Relaxed structures: C2/m BaBiO3(010) on P42/mnm TiO2(110)

1 cell of BaBiO3(010) on 3 of TiO2(110), with [001] along [1-10]; the film is strained by +4.8% and +2.5% in the plane and −2.8% along its normal. The learned potential PET-MAD placed the film on the substrate, for up to three pairs of terminations. DFT then relaxed up to 6 Å on each side of the interface, with the rest of the substrate held and the rest of the film rigid, and the same atoms of each slab alone.

The interface (16 Ba, 16 Bi, 120 O and 36 Ti atoms), relaxed in r2SCAN+rVV10:
188
Lattice="0 6.4877 0 -8.8722 0 0 0 0 56" pbc="T T F"
O -8.862 6.484 6.722
O -5.905 6.484 6.722
O -2.947 6.484 6.722
Ti -7.375 0.003 7.784
Ti -4.418 0.003 7.784
Ti -1.461 0.003 7.784
O -7.389 2.026 7.849
O -4.431 2.026 7.849
O -1.474 2.026 7.849
O -7.388 4.46 7.855
O -4.43 4.46 7.855
O -1.473 4.46 7.855
Ti -8.869 3.245 8.177
Ti -5.911 3.245 8.177
Ti -2.954 3.245 8.177
O -5.915 0.003 9.26
O -2.957 0.003 9.26
O 0 0.003 9.26
O -5.915 3.242 9.974
O -2.957 3.242 9.974
O 0 3.242 9.974
Ti -8.861 6.487 11.112
Ti -5.903 6.487 11.112
Ti -2.946 6.487 11.112
O -7.394 1.298 11.221
O -4.436 1.298 11.221
O -1.479 1.298 11.221
O -7.394 5.187 11.221
O -4.437 5.187 11.221
O -1.48 5.187 11.221
Ti -7.394 3.243 11.333
Ti -4.437 3.243 11.333
Ti -1.479 3.243 11.333
O -5.915 3.244 12.508
O -2.957 3.244 12.508
O 0 3.244 12.508
O -5.915 0 13.213
O -2.957 0 13.213
O 0 0 13.213
Ti -7.394 0 14.482
Ti -4.436 0 14.482
Ti -1.479 0 14.482
O -7.394 1.974 14.482
O -4.436 1.974 14.482
O -1.479 1.974 14.482
Ti -5.915 3.244 14.482
Ti -2.957 3.244 14.482
Ti 0 3.244 14.482
O -7.394 4.514 14.482
O -4.436 4.514 14.482
O -1.479 4.514 14.482
O -5.915 0 15.752
O -2.957 0 15.752
O 0 0 15.752
O -5.915 3.244 16.456
O -2.957 3.244 16.456
O 0 3.244 16.456
Ti -5.915 0 17.726
Ti -2.957 0 17.726
Ti 0 0 17.726
O -7.394 1.27 17.726
O -4.436 1.27 17.726
O -1.479 1.27 17.726
Ti -7.394 3.244 17.726
Ti -4.436 3.244 17.726
Ti -1.479 3.244 17.726
O -7.394 5.218 17.726
O -4.436 5.218 17.726
O -1.479 5.218 17.726
O -5.915 3.244 18.996
O -2.957 3.244 18.996
O 0 3.244 18.996
O -5.915 0 19.7
O -2.957 0 19.7
O 0 0 19.7
Ti -7.322 0.019 20.874
Ti -1.542 6.475 20.867
O -7.391 1.977 20.976
O -4.434 1.974 20.978
O -1.478 1.971 20.968
Ti -2.936 3.213 21.012
Ti -8.854 3.257 21.006
Ti -5.894 3.255 20.964
O -7.387 4.518 20.98
O -4.429 4.517 21.002
O -1.49 4.513 20.982
Ti -4.431 6.481 21.151
O -0.009 6.481 22.169
O -5.932 0.017 22.255
O -2.937 0.023 22.269
O -0.022 3.241 22.941
O -5.887 3.229 22.951
O -2.95 3.191 23.009
Ti -0.006 6.413 23.913
Ti -4.511 3.321 24.212
O -7.482 1.233 24.254
Ti -7.448 3.187 24.278
Ti -1.477 3.254 24.308
O -7.45 5.205 24.276
O -4.444 5.232 24.27
O -1.449 5.211 24.272
Ti -5.948 0.022 24.41
Ti -2.947 0.042 24.412
O -1.402 1.234 24.389
O -4.419 1.286 24.407
O -8.845 3.198 25.487
O -5.942 3.217 25.484
O -2.874 3.342 25.657
O -2.892 6.434 26.244
O -6.122 6.482 26.192
Ba -0.351 1.366 27.416
Bi -6.766 4.733 27.361
Ba -4.627 1.623 27.504
Bi -2.577 4.714 27.459
O -0.561 5.184 27.598
O -4.659 4.329 27.848
O -2.221 2.951 28.611
O -7.219 2.744 28.759
O -6.779 6.148 29.039
O -2.831 6.111 29.048
Ba -0.309 4.68 30.319
O -0.226 0.996 30.403
Bi -6.97 1.404 30.361
Bi -2.519 1.373 30.409
O -4.85 1.795 30.397
Ba -4.751 4.708 30.488
O -7.283 2.96 31.847
O -2.198 3.178 31.898
O -2.841 6.19 31.88
O -6.654 6.441 31.869
Ba -4.779 1.444 33.361
Ba -0.263 1.454 33.36
O -4.637 4.208 33.353
Bi -6.958 4.689 33.361
Bi -2.522 4.691 33.361
O -0.41 5.167 33.367
O -2.218 3.197 34.849
O -2.847 6.204 34.827
O -7.277 2.947 34.86
O -6.634 6.421 34.878
O -0.201 0.965 36.333
Bi -6.958 1.447 36.341
Bi -2.522 1.445 36.341
O -4.846 1.923 36.347
Ba -4.699 4.697 36.34
Ba -0.343 4.687 36.341
O -7.283 2.96 37.807
O -2.841 6.19 37.84
O -6.654 6.441 37.829
O -2.198 3.178 37.858
Ba -4.779 1.444 39.321
Ba -0.263 1.454 39.32
O -4.637 4.208 39.313
Bi -6.958 4.689 39.321
Bi -2.522 4.691 39.321
O -0.41 5.167 39.327
O -7.277 2.947 40.82
O -2.218 3.197 40.809
O -2.847 6.204 40.787
O -6.634 6.421 40.838
O -0.201 0.965 42.293
Bi -6.958 1.447 42.301
Bi -2.522 1.445 42.301
O -4.846 1.923 42.307
Ba -4.699 4.697 42.3
Ba -0.343 4.687 42.301
O -7.283 2.96 43.767
O -2.198 3.178 43.818
O -2.841 6.19 43.8
O -6.654 6.441 43.789
Ba -4.723 1.445 45.245
O -0.367 5.081 45.239
Ba -0.416 1.417 45.259
O -4.622 4.327 45.302
Bi -6.952 4.611 45.278
Bi -2.493 4.722 45.291
O -7.091 2.496 46.397
O -2.669 0.11 46.473
O -2.276 3.398 46.847
O -6.745 5.895 47.357
O -0.174 0.912 48.127
Bi -6.968 1.4 48.134
O -4.822 1.478 48.124
Ba -4.676 4.294 48.256
Ba -0.278 4.559 48.279
Bi -2.54 0.923 48.428
O -2.591 5.534 49.207
O -7.086 3.071 49.276

The strained slab of C2/m BaBiO3(010) alone (16 Ba, 16 Bi and 48 O atoms), relaxed in r2SCAN+rVV10:
80
Lattice="0 6.4877 0 -8.8722 0 0 0 0 36" pbc="T T F"
O -2.396 3.101 6.545
O -6.893 0.627 6.637
Bi -6.945 5.23 7.396
Ba -0.347 1.591 7.579
Ba -4.813 1.865 7.596
Bi -2.516 4.753 7.698
O -4.662 4.653 7.751
O -0.434 5.241 7.752
O -2.745 0.246 8.465
O -7.211 2.763 8.993
O -6.823 6.041 9.346
O -2.393 3.612 9.417
Bi -6.997 1.426 10.539
O -4.862 1.82 10.524
O -0.259 1.072 10.586
Bi -2.536 1.545 10.557
Ba -4.772 4.693 10.581
Ba -0.205 4.733 10.567
O -7.29 2.966 12.016
O -2.848 6.197 12.05
O -6.662 6.447 12.038
O -2.205 3.184 12.068
Ba -4.787 1.45 13.531
Ba -0.271 1.46 13.529
O -4.645 4.215 13.523
Bi -6.965 4.695 13.531
Bi -2.53 4.697 13.531
O -0.418 5.173 13.537
O -7.284 2.953 15.03
O -2.226 3.203 15.018
O -2.854 6.21 14.996
O -6.641 6.427 15.048
O -0.209 0.971 16.503
Bi -6.966 1.453 16.511
Bi -2.529 1.451 16.511
O -4.854 1.929 16.517
Ba -4.707 4.704 16.509
Ba -0.35 4.693 16.511
O -7.29 2.966 17.976
O -2.205 3.184 18.028
O -2.848 6.197 18.01
O -6.662 6.447 17.998
Ba -4.787 1.45 19.491
Ba -0.271 1.46 19.489
O -4.645 4.215 19.483
Bi -6.965 4.695 19.491
Bi -2.53 4.697 19.491
O -0.418 5.173 19.497
O -7.284 2.953 20.99
O -2.226 3.203 20.978
O -2.854 6.21 20.956
O -6.641 6.427 21.008
O -0.209 0.971 22.463
Bi -6.966 1.453 22.471
Bi -2.529 1.451 22.471
O -4.854 1.929 22.477
Ba -4.707 4.704 22.469
Ba -0.35 4.693 22.471
O -7.29 2.966 23.936
O -2.205 3.184 23.988
O -2.848 6.197 23.97
O -6.662 6.447 23.958
Ba -0.423 1.424 25.429
Ba -4.73 1.451 25.414
Bi -6.96 4.617 25.448
O -0.375 5.087 25.409
O -4.629 4.333 25.471
Bi -2.5 4.728 25.461
O -2.676 0.116 26.642
O -7.099 2.503 26.566
O -2.283 3.405 27.016
O -6.753 5.901 27.526
O -0.181 0.918 28.296
Bi -6.976 1.407 28.303
O -4.829 1.484 28.293
Ba -4.684 4.3 28.426
Ba -0.285 4.565 28.449
Bi -2.547 0.929 28.598
O -7.094 3.077 29.446
O -2.598 5.54 29.376

The interface (16 Ba, 16 Bi, 120 O and 36 Ti atoms), relaxed in r2SCAN+rVV10:
188
Lattice="0 6.4877 0 -8.8722 0 0 0 0 57.6" pbc="T T F"
O -8.862 6.484 7.195
O -5.905 6.484 7.195
O -2.947 6.484 7.195
Ti -7.375 0.003 8.257
Ti -4.418 0.003 8.257
Ti -1.461 0.003 8.257
O -7.389 2.026 8.323
O -4.431 2.026 8.323
O -1.474 2.026 8.323
O -7.388 4.46 8.329
O -4.43 4.46 8.329
O -1.473 4.46 8.329
Ti -8.869 3.245 8.651
Ti -5.911 3.245 8.651
Ti -2.954 3.245 8.651
O -5.915 0.003 9.734
O -2.957 0.003 9.734
O 0 0.003 9.734
O -5.915 3.242 10.448
O -2.957 3.242 10.448
O 0 3.242 10.448
Ti -8.861 6.487 11.586
Ti -5.903 6.487 11.586
Ti -2.946 6.487 11.586
O -7.394 1.298 11.695
O -4.436 1.298 11.695
O -1.479 1.298 11.695
O -7.394 5.187 11.694
O -4.437 5.187 11.694
O -1.48 5.187 11.694
Ti -7.394 3.243 11.806
Ti -4.437 3.243 11.806
Ti -1.479 3.243 11.806
O -5.915 3.244 12.982
O -2.957 3.244 12.982
O 0 3.244 12.982
O -5.915 0 13.686
O -2.957 0 13.686
O 0 0 13.686
Ti -7.394 0 14.956
Ti -4.436 0 14.956
Ti -1.479 0 14.956
O -7.394 1.974 14.956
O -4.436 1.974 14.956
O -1.479 1.974 14.956
Ti -5.915 3.244 14.956
Ti -2.957 3.244 14.956
Ti 0 3.244 14.956
O -7.394 4.514 14.956
O -4.436 4.514 14.956
O -1.479 4.514 14.956
O -5.915 0 16.226
O -2.957 0 16.226
O 0 0 16.226
O -5.915 3.244 16.93
O -2.957 3.244 16.93
O 0 3.244 16.93
Ti -5.915 0 18.2
Ti -2.957 0 18.2
Ti 0 0 18.2
O -7.394 1.27 18.2
O -4.436 1.27 18.2
O -1.479 1.27 18.2
Ti -7.394 3.244 18.2
Ti -4.436 3.244 18.2
Ti -1.479 3.244 18.2
O -7.394 5.218 18.2
O -4.436 5.218 18.2
O -1.479 5.218 18.2
O -5.915 3.244 19.47
O -2.957 3.244 19.47
O 0 3.244 19.47
O -5.915 0 20.174
O -2.957 0 20.174
O 0 0 20.174
Ti -7.394 0.002 21.27
O -7.396 4.529 21.439
O -4.442 4.524 21.44
Ti -4.362 0.003 21.469
O -7.388 1.959 21.457
O -4.45 1.962 21.46
O -1.475 1.962 21.457
Ti -2.958 3.24 21.489
Ti 0 3.24 21.531
Ti -5.923 3.258 21.485
O -1.475 4.526 21.452
Ti -1.553 6.48 21.473
O -8.854 0.003 22.715
O -5.922 6.462 22.715
O -2.96 6.481 22.713
O -8.866 3.258 23.428
O -5.937 3.288 23.427
O -2.968 3.252 23.398
Ti -0.002 0.044 24.491
Ti -5.898 6.468 24.489
Ti -4.439 3.2 24.732
O -7.371 1.246 24.846
Ti -1.472 3.268 24.813
O -1.414 5.267 24.847
O -4.475 1.239 24.858
O -1.446 1.256 24.851
Ti -7.365 3.247 24.855
O -7.4 5.3 24.94
O -4.48 5.267 24.937
Ti -2.93 0.002 25.144
O -2.998 3.283 25.871
O -8.858 3.254 25.956
O -5.911 3.258 26.017
O -2.841 6.441 26.914
Ba -4.197 4.264 28.12
O -1.938 3.136 28.196
Bi -6.392 1.083 28.288
Ba -8.748 4.459 28.307
O -0.186 0.582 28.538
Bi -2.166 1.175 28.609
O -4.322 1.501 28.772
O -6.864 2.655 29.568
O -6.394 5.965 29.682
O -2.546 5.65 29.778
O -2.058 1.951 30.544
O -0.065 4.504 31.196
Bi -2.161 4.141 31.308
Bi -6.514 4.179 31.274
Ba -8.681 0.881 31.359
Ba -4.334 0.883 31.428
O -4.295 3.809 31.383
O -6.86 2.453 32.846
O -1.802 2.703 32.835
O -2.43 5.71 32.812
O -6.217 5.928 32.864
O -8.657 0.471 34.319
Bi -6.542 0.953 34.327
Bi -2.105 0.951 34.327
O -4.43 1.429 34.333
Ba -8.799 4.194 34.327
Ba -4.282 4.204 34.326
O -6.866 2.466 35.793
O -1.781 2.684 35.844
O -2.424 5.697 35.826
O -6.238 5.947 35.815
Ba -4.362 0.95 37.307
Ba -8.719 0.96 37.306
O -4.221 3.715 37.299
Bi -6.541 4.195 37.307
Bi -2.106 4.197 37.307
O -8.866 4.673 37.313
O -6.86 2.453 38.806
O -1.802 2.703 38.795
O -2.43 5.71 38.773
O -6.217 5.928 38.824
O -8.657 0.471 40.279
Bi -6.542 0.953 40.287
Bi -2.105 0.951 40.287
O -4.43 1.429 40.293
Ba -8.799 4.194 40.287
Ba -4.282 4.204 40.286
O -6.866 2.466 41.752
O -1.781 2.684 41.804
O -2.424 5.697 41.786
O -6.238 5.947 41.775
Ba -4.362 0.95 43.267
Ba -8.719 0.96 43.266
O -4.221 3.715 43.259
Bi -6.541 4.195 43.267
Bi -2.106 4.197 43.267
O -8.866 4.673 43.273
O -2.43 5.71 44.732
O -6.86 2.453 44.766
O -1.802 2.703 44.754
O -6.217 5.928 44.784
Bi -6.506 1.001 46.207
O -4.391 1.359 46.192
Ba -8.763 4.24 46.237
Ba -4.384 4.188 46.246
O -8.633 0.594 46.264
Bi -2.097 0.897 46.303
O -6.729 2.849 47.428
O -2.236 5.285 47.655
O -6.286 6.143 47.733
O -1.914 2.055 48.351
O -4.399 3.639 48.942
O -8.636 4.295 48.982
Ba -8.402 0.515 49.228
Ba -4.581 0.766 49.316
Bi -6.543 3.837 49.328
Bi -2.132 3.934 49.251
O -6.628 2.058 50.266
O -6.344 5.536 50.382

The strained slab of C2/m BaBiO3(010) alone (16 Ba, 16 Bi and 48 O atoms), relaxed in r2SCAN+rVV10:
80
Lattice="0 6.4877 0 -8.8722 0 0 0 0 38.4" pbc="T T F"
O -2.316 6.117 7.611
O -2.039 3.097 7.74
Bi -6.523 1.215 8.746
Bi -2.116 1.317 8.672
Ba -4.077 4.389 8.721
Ba -0.246 4.649 8.8
O -0.022 0.866 9.023
O -4.268 1.501 9.06
O -6.752 3.051 9.703
O -2.349 5.546 10.27
O -6.423 6.302 10.298
O -1.944 2.337 10.561
Ba -4.271 1.002 11.749
Bi -6.559 4.29 11.696
O -0.016 4.57 11.723
Ba -8.771 0.958 11.755
O -4.269 3.833 11.788
Bi -2.148 4.184 11.793
O -6.868 2.481 13.248
O -1.809 2.732 13.236
O -2.437 5.738 13.214
O -6.224 5.956 13.266
O -8.664 0.499 14.721
Bi -6.549 0.981 14.729
Bi -2.112 0.979 14.729
O -4.437 1.458 14.735
Ba -8.806 4.222 14.729
Ba -4.29 4.232 14.727
O -6.873 2.494 16.194
O -1.788 2.712 16.246
O -2.432 5.725 16.227
O -6.245 5.976 16.216
Ba -8.726 0.988 17.707
Ba -4.37 0.978 17.709
O -4.228 3.743 17.701
Bi -6.548 4.223 17.709
Bi -2.113 4.225 17.709
O -0.001 4.702 17.715
O -6.868 2.481 19.207
O -1.809 2.732 19.196
O -2.437 5.738 19.174
O -6.224 5.956 19.226
O -8.664 0.499 20.68
Bi -6.549 0.981 20.689
Bi -2.112 0.979 20.689
O -4.437 1.458 20.695
Ba -8.806 4.222 20.689
Ba -4.29 4.232 20.687
O -6.873 2.494 22.154
O -1.788 2.712 22.206
O -2.432 5.725 22.188
O -6.245 5.976 22.176
Ba -8.726 0.988 23.667
Ba -4.37 0.978 23.669
O -4.228 3.743 23.661
Bi -6.548 4.223 23.669
Bi -2.113 4.225 23.669
O -0.001 4.702 23.675
O -2.437 5.738 25.134
O -6.868 2.481 25.167
O -1.809 2.732 25.156
O -6.224 5.956 25.186
Bi -6.513 1.03 26.609
O -4.399 1.387 26.593
Ba -4.392 4.216 26.648
Ba -8.771 4.269 26.639
O -8.641 0.623 26.665
Bi -2.104 0.925 26.705
O -6.737 2.877 27.83
O -2.243 5.313 28.057
O -6.293 6.171 28.134
O -1.921 2.083 28.752
O -4.407 3.667 29.343
O -8.643 4.323 29.383
Ba -8.41 0.543 29.629
Ba -4.588 0.794 29.717
Bi -6.55 3.866 29.73
Bi -2.139 3.962 29.652
O -6.635 2.086 30.668
O -6.352 5.564 30.784
